Relaxed structures: I4/mmm Pt2Si(100) on Fm-3m TaN(100)

5 cells of Pt2Si(100) on 12 of TaN(100), with [021] along [01-2]; the film is strained by −0.3% and −1.1% in the plane and +1.0% along its normal. The learned potential PET-MAD placed the film on the substrate, for up to three pairs of terminations. DFT then relaxed up to 6 Å on each side of the interface, with the rest of the substrate held and the rest of the film rigid, and the same atoms of each slab alone.

The interface (72 N, 60 Pt, 30 Si and 72 Ta atoms), relaxed in r2SCAN+rVV10:
234
Lattice="3.1032 9.3095 0 -12.4126 0 0 0 0 38.4" pbc="T T F"
N -9.587 3.003 7.275
N -6.484 3.003 7.275
N -3.381 3.003 7.275
N -0.277 3.003 7.275
N -9.587 6.106 7.275
N -6.484 6.106 7.275
N -3.381 6.106 7.275
N -0.277 6.106 7.275
N -6.484 9.209 7.275
N -3.381 9.209 7.275
N -0.277 9.209 7.275
N 2.826 9.209 7.275
Ta -11.14 1.448 7.636
Ta -8.037 1.448 7.636
Ta -4.934 1.448 7.636
Ta -1.831 1.448 7.636
Ta -8.037 4.551 7.636
Ta -4.934 4.551 7.636
Ta -1.831 4.551 7.636
Ta 1.272 4.551 7.636
Ta -8.037 7.654 7.636
Ta -4.934 7.654 7.636
Ta -1.831 7.654 7.636
Ta 1.272 7.654 7.636
Ta -9.547 3.025 9.562
Ta -6.444 3.025 9.562
Ta -3.341 3.025 9.562
Ta -0.238 3.025 9.562
Ta -9.547 6.128 9.562
Ta -6.444 6.128 9.562
Ta -3.341 6.128 9.562
Ta -0.238 6.128 9.562
Ta -6.444 9.231 9.562
Ta -3.341 9.231 9.562
Ta -0.238 9.231 9.562
Ta 2.865 9.231 9.562
N -11.098 1.476 9.813
N -7.995 1.476 9.813
N -4.892 1.476 9.813
N -1.789 1.476 9.813
N -7.995 4.58 9.813
N -4.892 4.58 9.813
N -1.789 4.58 9.813
N 1.314 4.58 9.813
N -7.995 7.683 9.813
N -4.892 7.683 9.813
N -1.789 7.683 9.813
N 1.314 7.683 9.813
N -9.61 3.01 11.816
N -6.507 3.01 11.816
N -3.404 3.01 11.816
N -0.301 3.01 11.816
N -9.61 6.114 11.816
N -6.507 6.114 11.816
N -3.404 6.114 11.816
N -0.301 6.114 11.816
N -6.507 9.217 11.816
N -3.404 9.217 11.816
N -0.301 9.217 11.816
N 2.802 9.217 11.816
Ta -11.154 1.462 12.027
Ta -8.05 1.462 12.027
Ta -4.947 1.462 12.027
Ta -1.844 1.462 12.027
Ta -8.05 4.565 12.027
Ta -4.947 4.565 12.027
Ta -1.844 4.565 12.027
Ta 1.259 4.565 12.027
Ta -8.05 7.668 12.027
Ta -4.947 7.668 12.027
Ta -1.844 7.668 12.027
Ta 1.259 7.668 12.027
Ta -9.337 3.026 14.028
Ta -3.173 2.961 14.05
Ta -6.245 6.103 14.046
Ta -0.04 6.105 14.03
Ta -9.337 9.204 14.028
Ta -3.138 9.233 13.995
N -1.738 1.241 14.102
N -7.985 1.26 14.107
N -11.054 1.665 14.136
Ta -6.537 2.986 14.131
N -4.829 4.359 14.113
N 1.347 4.36 14.113
N -1.777 4.745 14.097
N -7.953 4.759 14.114
Ta -3.486 6.131 14.148
N -7.943 7.452 14.131
N -4.872 7.87 14.125
N 1.343 7.853 14.122
Ta -6.601 9.218 14.136
Ta -0.384 9.221 14.082
Ta -0.373 2.993 14.181
Ta -9.688 6.117 14.181
N -1.76 7.482 14.17
N -4.853 1.601 14.312
Ta -7.94 1.55 16.212
Ta -1.746 1.561 16.21
Ta -7.91 4.5 16.238
Ta -1.73 4.504 16.226
Ta 1.285 4.585 16.231
Ta -4.911 4.668 16.231
Ta -4.882 7.59 16.241
Ta -11.115 1.365 16.283
N -9.553 3.015 16.308
N -0.243 6.121 16.32
Ta 1.355 7.581 16.256
Ta -7.986 7.755 16.273
Ta -1.78 7.76 16.3
N -3.381 9.207 16.282
N -0.13 9.216 16.307
N 2.796 9.219 16.287
N -6.334 3.009 16.428
N -3.372 3.034 16.369
N -0.163 2.999 16.448
N -9.473 6.07 16.443
N -3.275 6.106 16.372
N -6.47 6.161 16.354
N -6.367 9.238 16.372
Ta -4.873 1.388 16.552
N -11.035 1.463 18.328
N -7.979 1.504 18.293
N -1.725 1.453 18.283
N -7.869 4.615 18.318
N -1.776 4.556 18.332
N 1.262 7.596 18.327
N -4.807 7.666 18.332
N 1.273 4.469 18.353
N -4.905 4.68 18.371
N -1.694 7.524 18.393
N -7.869 7.782 18.387
Ta -3.269 2.94 18.646
Ta 2.902 9.162 18.552
Ta -3.289 9.306 18.58
Ta -0.35 9.255 18.611
Ta -6.301 3.014 18.71
Ta -9.449 3.076 18.657
N -4.857 1.51 18.827
Ta -9.521 6.086 18.779
Ta -6.485 6.254 18.82
Ta -0.134 5.998 18.872
Ta -9.441 0.005 19.028
Ta -0.279 2.932 19.031
Ta -3.301 6.104 18.99
Si -9.089 4.265 21.028
Si 2.411 8.056 21.02
Pt -2.688 0.12 21.13
Si -7.742 0.43 21.086
Pt -0.018 1.102 21.079
Pt -9.746 1.864 21.09
Si -2.013 2.509 21.103
Pt -7.107 2.85 21.137
Pt -3.938 3.922 21.129
Pt -1.131 4.947 21.108
Pt 1.442 5.882 21.119
Pt -8.131 6.441 21.119
Pt -5.539 7.321 21.093
Pt -2.677 8.38 21.122
Si -3.33 6.163 21.559
Si -5.545 3.289 22.972
Si -1.117 9.005 22.989
Pt -9.076 0.047 23.13
Pt -6.304 0.98 23.103
Si -11.091 1.48 23.115
Pt -3.463 2.002 23.109
Pt -0.682 2.925 23.132
Pt -10.309 3.82 23.109
Pt -8.762 8.458 23.111
Pt -7.603 4.688 23.186
Si 0.134 5.241 23.17
Pt -4.861 5.594 23.243
Pt -1.793 6.693 23.248
Si -6.788 7.043 23.162
Pt 0.937 7.604 23.194
Pt -2.882 0.127 25.118
Si -7.672 0.542 25.119
Pt -0.061 1.035 25.119
Pt -9.705 1.939 25.118
Si -2.093 2.437 25.122
Pt -6.881 2.853 25.114
Pt -4.135 3.788 25.139
Si -8.914 4.253 25.147
Pt -1.297 4.752 25.146
Pt 1.504 5.672 25.146
Si -3.329 6.142 25.116
Pt -8.157 6.613 25.147
Pt -5.36 7.532 25.145
Si 2.256 8.032 25.149
Pt -2.527 8.502 25.138
Pt -9.06 0.095 27.119
Pt -6.289 1.019 27.119
Si -11.087 1.489 27.131
Pt -3.474 1.957 27.119
Pt -0.703 2.881 27.119
Si -5.502 3.351 27.131
Pt -10.301 3.819 27.119
Pt -7.53 4.743 27.119
Si 0.084 5.213 27.131
Pt -4.715 5.681 27.119
Pt -1.945 6.605 27.119
Si -6.743 7.075 27.131
Pt 0.87 7.543 27.119
Pt -8.772 8.466 27.119
Si -1.157 8.937 27.131
Pt -2.857 0.094 29.078
Pt -0.079 1.019 29.078
Pt -9.683 1.956 29.078
Pt -6.906 2.881 29.078
Pt -4.098 3.818 29.078
Pt -1.321 4.743 29.078
Pt 1.488 5.68 29.078
Pt -8.148 6.604 29.078
Pt -5.339 7.542 29.078
Pt -2.562 8.466 29.078
Si -7.672 0.558 29.198
Si -2.086 2.42 29.198
Si -8.914 4.282 29.198
Si -3.328 6.144 29.198
Si 2.258 8.006 29.198
Pt -9.131 0.071 31.041
Pt -6.208 1.043 31.04
Pt -3.545 1.933 31.041
Pt -0.623 2.905 31.04
Pt -10.372 3.795 31.041
Pt -7.449 4.767 31.04
Pt -4.787 5.657 31.041
Pt -1.864 6.629 31.04
Pt 0.799 7.519 31.041
Pt -8.691 8.491 31.04
Si -11.084 1.489 31.123
Si -5.499 3.351 31.123
Si 0.087 5.213 31.123
Si -6.74 7.075 31.123
Si -1.154 8.937 31.123

The strained slab of I4/mmm Pt2Si(100) alone (60 Pt and 30 Si atoms), relaxed in r2SCAN+rVV10:
90
Lattice="3.1032 9.3095 0 -12.4126 0 0 0 0 23.04" pbc="T T F"
Si -7.728 0.561 6.495
Si -2.142 2.423 6.495
Si -8.969 4.285 6.495
Si -3.383 6.147 6.495
Si 2.204 8.009 6.495
Pt -2.833 0.125 6.607
Pt -0.207 0.998 6.607
Pt -9.662 1.987 6.606
Pt -7.037 2.859 6.607
Pt -4.076 3.849 6.606
Pt -1.45 4.721 6.607
Pt 1.511 5.711 6.607
Pt -8.276 6.583 6.607
Pt -5.317 7.573 6.606
Pt -2.692 8.445 6.607
Si -11.141 1.493 8.466
Si -5.556 3.354 8.465
Si 0.03 5.216 8.465
Si -6.796 7.078 8.466
Si -1.211 8.94 8.465
Pt -9.134 0.097 8.557
Pt -6.322 1.026 8.557
Pt -3.548 1.958 8.557
Pt -0.736 2.888 8.557
Pt -10.375 3.821 8.557
Pt -7.563 4.75 8.557
Pt -4.789 5.682 8.557
Pt -1.977 6.612 8.557
Pt 0.797 7.544 8.557
Pt -8.804 8.474 8.557
Pt -2.931 0.091 10.519
Si -7.728 0.561 10.516
Pt -0.113 1.031 10.519
Pt -9.757 1.953 10.519
Si -2.143 2.423 10.516
Pt -6.94 2.893 10.519
Pt -4.172 3.815 10.519
Si -8.97 4.285 10.516
Pt -1.354 4.755 10.519
Pt 1.414 5.677 10.519
Si -3.384 6.147 10.516
Pt -8.181 6.617 10.519
Pt -5.413 7.538 10.519
Si 2.202 8.008 10.516
Pt -2.596 8.479 10.519
Pt -9.114 0.099 12.507
Pt -6.344 1.023 12.506
Si -11.142 1.493 12.519
Pt -3.529 1.961 12.507
Pt -0.758 2.885 12.506
Si -5.556 3.355 12.519
Pt -10.356 3.823 12.507
Pt -7.585 4.747 12.506
Si 0.03 5.217 12.519
Pt -4.77 5.685 12.507
Pt -1.999 6.608 12.506
Si -6.797 7.078 12.519
Pt 0.816 7.546 12.507
Pt -8.826 8.47 12.506
Si -1.212 8.94 12.519
Pt -2.911 0.098 14.465
Pt -0.134 1.023 14.465
Pt -9.738 1.96 14.465
Pt -6.961 2.885 14.465
Pt -4.152 3.822 14.465
Pt -1.375 4.746 14.465
Pt 1.433 5.684 14.465
Pt -8.202 6.608 14.465
Pt -5.393 7.545 14.465
Pt -2.616 8.47 14.465
Si -7.727 0.562 14.585
Si -2.141 2.424 14.585
Si -8.968 4.286 14.585
Si -3.382 6.147 14.585
Si 2.203 8.009 14.585
Pt -9.186 0.075 16.428
Pt -6.263 1.047 16.427
Pt -3.6 1.937 16.428
Pt -0.677 2.909 16.427
Pt -10.427 3.799 16.428
Pt -7.504 4.771 16.427
Pt -4.841 5.66 16.428
Pt -1.918 6.633 16.427
Pt 0.745 7.522 16.428
Pt -8.745 8.495 16.427
Si -11.139 1.493 16.51
Si -5.553 3.355 16.51
Si 0.033 5.217 16.51
Si -6.795 7.079 16.51
Si -1.209 8.941 16.51
